Relaxed crystal structures

CsPdPSe4 (I4/mcm), relaxed in r2SCAN+rVV10:
{"group": "I4/mcm", "cell": {"a": 8.697, "c": 13.014}, "sites": [["Cs", "4a", 0, 0, 0.25], ["Pd", "4d", 0, 0.5, 0], ["P", "4b", 0, 0.5, 0.25], ["Se", "16l", 0.1353, 0.6353, 0.1378]]}

PdPtGe2Se2 (P21), relaxed in r2SCAN+rVV10:
{"group": "P2_1", "cell": {"a": 6.1, "b": 6.006, "c": 6.038, "beta": 90.59}, "sites": [["Pd", "2a", 0.2409, 0, 0.009], ["Pt", "2a", 0.7594, -0.0027, 0.5104], ["Ge", "2a", 0.8768, 0.6176, 0.6165], ["Ge", "2a", 0.1279, 0.6193, 0.1158], ["Se", "2a", 0.6357, 0.3854, 0.3838], ["Se", "2a", 0.3623, 0.3869, 0.8807]]}

Pb4PdSe4 (P-43m), relaxed in r2SCAN+rVV10:
{"group": "P-43m", "cell": {"a": 6.273}, "sites": [["Pd", "1a", 0, 0, 0], ["Pb", "4e", 0.2632, 0.2632, 0.2632], ["Se", "4e", 0.7538, 0.7538, 0.7538]]}

PdGe2Se2 (R-3), relaxed in r2SCAN+rVV10:
{"group": "R-3", "cell": {"a": 12.317, "c": 7.369}, "sites": [["Pd", "9d", 0.5, 0, 0.5], ["Ge", "18f", 0.0674, 0.7876, 0.1403], ["Se", "18f", 0.1694, 0.9814, 0.3341]]}

PdSiSe (Pca21), relaxed in PBEsol:
{"group": "Pca2_1", "cell": {"a": 5.915, "b": 6.015, "c": 5.856}, "sites": [["Pd", "4a", 0.0162, 0.2349, 0], ["Si", "4a", 0.6122, 0.8765, 0.6173], ["Se", "4a", 0.3824, 0.6391, 0.3926]]}

PdOsP2Se2 (P21), relaxed in PBEsol:
{"group": "P2_1", "cell": {"a": 5.889, "b": 5.814, "c": 5.841, "beta": 90.78}, "sites": [["Pd", "2a", 0.2309, 0, 0.0162], ["Os", "2a", 0.766, 0, 0.5171], ["P", "2a", 0.8823, 0.6286, 0.6007], ["P", "2a", 0.134, 0.6172, 0.1236], ["Se", "2a", 0.6343, 0.3908, 0.3921], ["Se", "2a", 0.3552, 0.3945, 0.8784]]}

PdOsSb2Se2 (P21), relaxed in PBEsol:
{"group": "P2_1", "cell": {"a": 6.243, "b": 6.22, "c": 6.238, "beta": 90.91}, "sites": [["Pd", "2a", 0.2557, 0, -0.0053], ["Os", "2a", 0.738, -0.0069, 0.4982], ["Sb", "2a", 0.8822, 0.619, 0.6123], ["Sb", "2a", 0.1374, 0.6176, 0.1261], ["Se", "2a", 0.6223, 0.3676, 0.3868], ["Se", "2a", 0.3707, 0.3775, 0.8658]]}

PdOsAs2Se2 (P21), relaxed in r2SCAN+rVV10:
{"group": "P2_1", "cell": {"a": 6.036, "b": 5.992, "c": 6.009, "beta": 90.98}, "sites": [["Pd", "2a", 0.2404, 0, 0.0081], ["Os", "2a", 0.7543, -0.003, 0.5085], ["As", "2a", 0.8819, 0.6242, 0.6039], ["As", "2a", 0.1367, 0.6166, 0.1247], ["Se", "2a", 0.6298, 0.3811, 0.3913], ["Se", "2a", 0.3599, 0.3884, 0.8741]]}
